Relaxed structures: Im-3m Ta(111) on P-1 In4Sn3O12(001)

4 cells of Ta(111) on 2 of In4Sn3O12(001), with [1-21] along [110]; the film is strained by +2.0% and −0.4% in the plane and −0.7% along its normal. The learned potential PET-MAD placed the film on the substrate, for up to three pairs of terminations. DFT then relaxed up to 6 Å on each side of the interface, with the rest of the substrate held and the rest of the film rigid, and the same atoms of each slab alone.

The strained slab of Im-3m Ta(111) alone (Ta52), relaxed in r2SCAN+rVV10:
52
Lattice="5.1666 6.1835 0 -7.1886 6.1835 0 0 0 24" pbc="T T F"
Ta -0.484 4.116 6.695
Ta 3.896 5.662 6.695
Ta -4.079 7.208 6.695
Ta 0.302 8.754 6.695
Ta -2.207 2.052 7.409
Ta 2.173 3.598 7.409
Ta -5.801 5.144 7.409
Ta -1.421 6.69 7.409
Ta 0.45 1.538 8.157
Ta -3.144 4.629 8.157
Ta 1.236 6.175 8.157
Ta -2.358 9.267 8.157
Ta -0.495 4.102 9.247
Ta 3.886 5.648 9.247
Ta -4.089 7.194 9.247
Ta 0.291 8.739 9.247
Ta -2.215 2.037 10.164
Ta 2.165 3.583 10.164
Ta -5.809 5.129 10.164
Ta -1.429 6.675 10.164
Ta 0.446 1.527 11.069
Ta -3.149 4.619 11.069
Ta 1.232 6.165 11.069
Ta -2.362 9.256 11.069
Ta -0.489 4.103 11.995
Ta 3.892 5.649 11.995
Ta -4.083 7.195 11.995
Ta 0.298 8.741 11.995
Ta -2.212 2.037 12.947
Ta 2.169 3.583 12.947
Ta -5.806 5.129 12.947
Ta -1.425 6.675 12.947
Ta 0.445 1.52 13.897
Ta -3.149 4.612 13.897
Ta 1.232 6.158 13.897
Ta -2.363 9.25 13.897
Ta -0.493 4.09 14.791
Ta 3.888 5.636 14.791
Ta -4.087 7.181 14.791
Ta 0.293 8.727 14.791
Ta -2.217 2.029 15.901
Ta 2.163 3.575 15.901
Ta -5.812 5.121 15.901
Ta -1.431 6.667 15.901
Ta 0.442 1.51 16.632
Ta -3.153 4.602 16.632
Ta 1.228 6.148 16.632
Ta -2.366 9.239 16.632
Ta -0.494 4.072 17.366
Ta 3.886 5.618 17.366
Ta -4.089 7.164 17.366
Ta 0.292 8.71 17.366

The interface (In32O96Sn24Ta52), relaxed in r2SCAN+rVV10:
204
Lattice="5.1666 6.1835 0 -7.1886 6.1835 0 0 0 50.4" pbc="T T F"
O -1.73 5.146 7.452
O -2.741 11.33 7.452
O -5.382 6.696 7.708
O 0.795 6.696 7.708
In -3.459 5.996 7.84
In 2.718 5.996 7.84
O -2.271 2.102 8.253
O -3.282 8.286 8.253
Sn 1.921 2.302 8.628
Sn 0.911 8.485 8.628
O -4.709 4.237 8.779
O 1.469 4.237 8.779
In -0.516 5.463 9.069
In -1.526 11.647 9.069
O 0.368 1.51 9.649
O -0.643 7.693 9.649
O -2.88 6.157 9.922
O 3.297 6.157 9.922
Sn -1.524 1.959 10.167
Sn -2.535 8.143 10.167
O -1.188 3.924 10.521
O -2.199 10.108 10.521
O -4.518 8.646 10.628
O 1.659 8.647 10.628
In -3.836 4.613 10.923
In 2.342 4.613 10.923
O -5.666 5.729 11.138
O 0.511 5.729 11.138
In -5.874 7.653 11.99
In 0.303 7.653 11.99
O -0.84 1.75 12.1
O -1.851 7.933 12.1
Sn -0.62 4.428 12.462
Sn -1.631 10.612 12.462
O 1.222 3.585 12.628
O -2.617 5.096 12.582
O 3.561 5.096 12.582
O 0.211 9.768 12.628
O -6.664 6.21 13.625
O -0.486 6.21 13.625
O -4.326 7.721 13.579
O 1.852 7.721 13.579
Sn -2.494 6.873 13.727
Sn 3.684 6.873 13.727
O -1.253 3.447 14.173
In -3.426 3.617 14.237
In 2.752 3.617 14.237
O -2.264 9.631 14.173
O -3.649 5.559 15.007
O 2.529 5.559 15.007
In -5.51 6.755 15.319
In 0.668 6.755 15.319
O 1.407 2.712 15.584
O 0.396 8.895 15.584
O -0.872 1.214 15.653
O -1.883 7.397 15.653
Sn -0.503 3.192 16.094
Sn -1.514 9.376 16.094
O -0.277 5.202 16.472
O -1.288 11.385 16.472
O -2.438 3.563 16.718
O -3.449 9.746 16.718
In -2.633 5.768 16.907
In 3.544 5.768 16.907
O -4.476 7.008 17.227
O 1.701 7.008 17.227
O 0.315 2.927 17.979
Sn -4.785 8.856 18.033
Sn 1.392 8.856 18.033
O -0.696 9.111 17.979
In -5.759 5.586 18.515
In 0.419 5.586 18.515
O -3.869 4.69 18.692
O 2.308 4.69 18.692
O -1.661 6.209 18.696
O 4.517 6.209 18.696
O -2.318 2.848 19.593
O -5.538 7.512 19.589
O 0.64 7.512 19.589
O -3.329 9.031 19.593
In -0.429 1.951 19.77
In -1.44 8.135 19.77
O -0.325 4.611 20.306
Sn -2.413 4.865 20.253
Sn 3.765 4.865 20.253
O -1.336 10.794 20.306
O -2.722 6.713 21.059
O 3.455 6.713 21.059
In -4.565 7.953 21.378
In 1.612 7.953 21.378
O -3.75 3.975 21.567
O 2.428 3.975 21.567
O 0.267 2.336 21.813
O -0.744 8.519 21.813
Sn 0.493 4.346 22.192
Sn -0.518 10.529 22.192
O -5.316 6.324 22.632
O 0.862 6.324 22.632
O -1.417 4.826 22.701
O -2.428 11.009 22.701
In -0.678 0.782 22.966
In -1.689 6.966 22.966
O -3.55 8.162 23.278
O 2.628 8.162 23.278
In -2.761 3.92 24.048
In -3.773 10.104 24.048
O 1.243 4.09 24.112
O 0.232 10.274 24.112
Sn -4.705 6.848 24.558
Sn 1.473 6.848 24.558
O 0.477 1.328 24.66
O -2.873 6 24.706
O 3.305 6 24.706
O -0.534 7.511 24.66
O -1.2 3.974 25.639
O 1.594 8.639 25.692
O -2.307 10.136 25.733
Sn 0.602 3.078 25.761
O -4.584 8.586 25.76
Sn -0.446 9.286 25.775
O -5.355 5.834 26.206
O 0.825 5.917 26.287
In -1.378 6.037 26.284
In 4.834 5.994 26.377
O -0.595 1.787 27.039
O -1.649 7.947 27.084
In -2.379 3.058 27.341
O -2.796 5.118 27.511
In -3.456 9.06 27.512
O 1.253 3.648 27.684
O 0.094 9.752 27.7
O 3.473 5.053 27.936
Sn -4.638 5.514 28.123
Sn 1.514 5.642 28.183
O 1.733 7.722 28.516
O -6.569 5.912 28.581
O -4.473 7.545 28.728
In 0.545 2.017 28.849
O -0.385 5.985 28.842
In -0.522 8.119 28.938
O -1.231 3.381 29.235
O -2.321 9.107 29.561
O -4.084 4.946 30.013
Sn 4.327 5.198 29.963
O -0.794 1.051 30.203
O 2.096 5.553 30.198
In 2.488 8.39 30.397
Sn -0.994 4.939 30.571
O 1.262 2.696 30.898
In -4.155 7.341 30.874
O -0.833 7.75 31.116
Ta -2.081 9.343 31.658
Ta -3.536 4.743 31.881
Ta -0.067 1.538 32.008
Ta 1.446 6.097 32.016
O -0.244 10.032 32.023
Ta 2.064 3.623 32.559
Ta -1.52 6.771 32.76
Ta -5.998 5.544 33.035
Ta -2.449 2.269 33.158
Ta -0.557 4.268 33.681
Ta 3.731 5.799 33.746
Ta -4.163 7.473 33.716
Ta 0.138 8.998 33.818
Ta -3.252 4.869 34.72
Ta 1.09 6.33 34.723
Ta -2.475 9.42 34.66
Ta 0.315 1.766 34.754
Ta 2.092 3.769 35.647
Ta -5.946 5.349 35.73
Ta -1.542 6.902 35.662
Ta -2.349 2.265 35.802
Ta -0.585 4.304 36.621
Ta 3.759 5.813 36.628
Ta -4.185 7.418 36.615
Ta 0.154 8.939 36.671
Ta 0.318 1.706 37.536
Ta -3.277 4.798 37.536
Ta 1.104 6.344 37.536
Ta -2.491 9.435 37.536
Ta -2.34 2.226 38.489
Ta 2.041 3.772 38.489
Ta -5.934 5.318 38.489
Ta -1.554 6.864 38.489
Ta -0.616 4.289 39.438
Ta 3.764 5.835 39.438
Ta -4.211 7.381 39.438
Ta 0.17 8.927 39.438
Ta 0.322 1.72 40.332
Ta -3.272 4.811 40.332
Ta 1.108 6.357 40.332
Ta -2.486 9.449 40.332
Ta -2.334 2.234 41.443
Ta 2.046 3.78 41.443
Ta -5.928 5.326 41.443
Ta -1.548 6.872 41.443
Ta -0.613 4.299 42.174
Ta 3.768 5.845 42.174
Ta -4.207 7.391 42.174
Ta 0.173 8.937 42.174
Ta 0.323 1.737 42.908
Ta -3.271 4.829 42.908
Ta 1.11 6.375 42.908
Ta -2.485 9.466 42.908

The interface (In32O96Sn24Ta52), relaxed in r2SCAN+rVV10:
204
Lattice="5.1666 6.1835 0 -7.1886 6.1835 0 0 0 50.4" pbc="T T F"
O -3.081 6.325 7.099
O 3.097 6.325 7.099
Sn -1.984 1.909 7.844
Sn -2.995 8.092 7.844
O -4.879 8.782 7.873
O 1.298 8.782 7.873
O -1.381 3.777 7.994
O -2.392 9.961 7.994
In -3.779 4.721 8.276
In 2.399 4.721 8.276
O -5.621 5.727 8.654
O 0.556 5.727 8.654
In -5.889 7.658 9.438
In 0.289 7.658 9.438
O -0.847 1.602 9.479
O -1.858 7.786 9.479
Sn -0.599 4.452 9.836
Sn -1.61 10.636 9.836
O -2.618 5.099 10.004
O 3.56 5.099 10.004
O 1.194 3.542 10.099
O 0.183 9.726 10.099
O -4.294 7.723 10.956
O 1.884 7.723 10.956
O -6.665 6.222 11.065
O -0.487 6.222 11.065
Sn -2.489 6.831 11.191
Sn 3.688 6.831 11.191
O -1.264 3.483 11.59
In -3.429 3.615 11.645
In 2.749 3.615 11.645
O -2.275 9.666 11.59
O -3.661 5.556 12.439
O 2.516 5.557 12.439
In -5.51 6.755 12.744
In 0.668 6.755 12.744
O 1.407 2.712 13.009
O 0.396 8.895 13.009
O -0.872 1.214 13.078
O -1.883 7.397 13.078
Sn -0.503 3.192 13.519
Sn -1.514 9.376 13.519
O -0.277 5.202 13.897
O -1.288 11.385 13.897
O -2.438 3.563 14.143
O -3.449 9.746 14.143
In -2.633 5.768 14.332
In 3.544 5.768 14.332
O -4.476 7.008 14.652
O 1.701 7.008 14.652
O 0.315 2.927 15.404
O -0.696 9.111 15.404
Sn -4.785 8.856 15.458
Sn 1.392 8.856 15.458
In -5.759 5.586 15.94
In 0.419 5.586 15.94
O -3.869 4.69 16.117
O 2.308 4.69 16.117
O -1.661 6.209 16.121
O 4.517 6.209 16.121
O -2.318 2.848 17.018
O -5.538 7.512 17.014
O 0.64 7.512 17.014
O -3.329 9.031 17.018
In -0.429 1.951 17.195
In -1.44 8.135 17.195
O -0.325 4.611 17.731
Sn -2.413 4.865 17.678
Sn 3.765 4.865 17.678
O -1.336 10.794 17.731
O -2.722 6.713 18.484
O 3.455 6.713 18.484
In -4.565 7.953 18.803
In 1.612 7.953 18.803
O -3.75 3.975 18.992
O 2.428 3.975 18.992
O 0.267 2.336 19.238
O -0.744 8.519 19.238
Sn 0.493 4.346 19.617
Sn -0.518 10.529 19.617
O -1.417 4.826 20.126
O -5.316 6.324 20.057
O 0.862 6.324 20.057
O -2.428 11.009 20.126
In -0.678 0.782 20.391
In -1.689 6.966 20.391
O -3.55 8.162 20.703
O 2.628 8.162 20.703
In -2.761 3.92 21.473
O 1.243 4.09 21.537
In -3.773 10.104 21.473
O 0.232 10.274 21.537
Sn -4.705 6.848 21.983
Sn 1.473 6.848 21.983
O 0.477 1.328 22.085
O -2.873 6 22.131
O 3.305 6 22.131
O -0.534 7.511 22.085
O -1.232 3.953 23.083
O -4.581 8.625 23.129
O 1.596 8.625 23.129
O -2.243 10.136 23.083
Sn 0.6 3.104 23.231
Sn -0.411 9.287 23.231
O -5.347 5.862 23.676
O 0.83 5.862 23.676
In -1.343 6.032 23.74
In 4.834 6.032 23.74
O -0.555 1.79 24.51
O -1.566 7.974 24.51
In -2.416 2.986 24.822
In -3.427 9.17 24.822
O -2.688 5.126 25.087
O 3.49 5.126 25.087
O 1.211 3.628 25.157
O 0.2 9.812 25.157
Sn -4.599 5.61 25.597
Sn 1.592 5.613 25.587
O -4.332 7.612 25.99
O 1.796 7.616 26.005
O -0.364 5.978 26.228
O -6.515 6.001 26.261
In 0.449 2.013 26.403
In -0.508 8.178 26.355
O -1.434 3.187 26.77
O -2.354 9.429 26.764
O 2.491 5.349 27.449
Sn -1.745 5.04 27.498
O -3.819 5.271 27.501
Sn -2.623 11.28 27.613
In -3.656 8.085 28.009
In 2.49 7.941 28.112
O -0.748 0.954 28.246
O 1.486 2.456 28.179
O 0.38 8.575 28.193
O -1.888 7.038 28.261
O -0.283 5.121 28.941
O -2.52 3.697 29.244
O -3.406 9.964 29.166
O -1.2 11.528 29.208
In -4.564 4.308 29.307
In 1.747 4.573 29.265
Sn -0.285 7.059 29.551
Sn 0.747 1.239 29.689
O 1.7 6.728 29.815
O -4.402 7.138 30.12
O 0.897 3.144 30.615
O -0.221 8.768 30.684
In -2.318 9.485 30.991
O -0.604 0.913 31.204
O -1.598 6.458 31.248
In -2.111 4.112 31.292
Ta -3.527 6.95 31.883
Ta 0.955 8.403 32.362
Ta 0.744 3.662 32.468
Ta -2.116 11.853 32.467
Ta -1.233 1.797 33.111
Ta -0.569 6.282 33.085
Ta -4.681 4.822 33.246
Ta -3.876 9.475 33.316
Ta 2.242 5.86 34.032
Ta -5.693 7.396 34.084
Ta -1.291 8.94 34.101
Ta -2.099 4.247 34.154
Ta -3.03 6.853 34.96
Ta 0.528 3.786 35.144
Ta 1.296 8.386 35.077
Ta -2.29 11.507 35.124
Ta -1.187 1.703 36.034
Ta -4.762 4.803 36.032
Ta -0.404 6.336 36.026
Ta -3.976 9.417 36.036
Ta 2.26 5.854 36.938
Ta -2.111 4.306 36.989
Ta -5.697 7.375 36.955
Ta -1.323 8.902 36.952
Ta 0.547 3.793 37.87
Ta -3.047 6.885 37.87
Ta 1.333 8.431 37.87
Ta -2.261 11.523 37.87
Ta -1.176 1.727 38.822
Ta -4.77 4.819 38.822
Ta -0.39 6.365 38.822
Ta -3.984 9.457 38.822
Ta -2.113 4.302 39.772
Ta 2.267 5.848 39.772
Ta -5.707 7.394 39.772
Ta -1.327 8.94 39.772
Ta 0.543 3.78 40.666
Ta -3.051 6.872 40.666
Ta 1.329 8.417 40.666
Ta -2.265 11.509 40.666
Ta -1.182 1.719 41.776
Ta -4.776 4.811 41.776
Ta -0.396 6.357 41.776
Ta -3.99 9.449 41.776
Ta -2.117 4.292 42.507
Ta 2.264 5.838 42.507
Ta -5.711 7.384 42.507
Ta -1.331 8.93 42.507
Ta 0.541 3.762 43.241
Ta -3.053 6.854 43.241
Ta 1.328 8.4 43.241
Ta -2.267 11.492 43.241
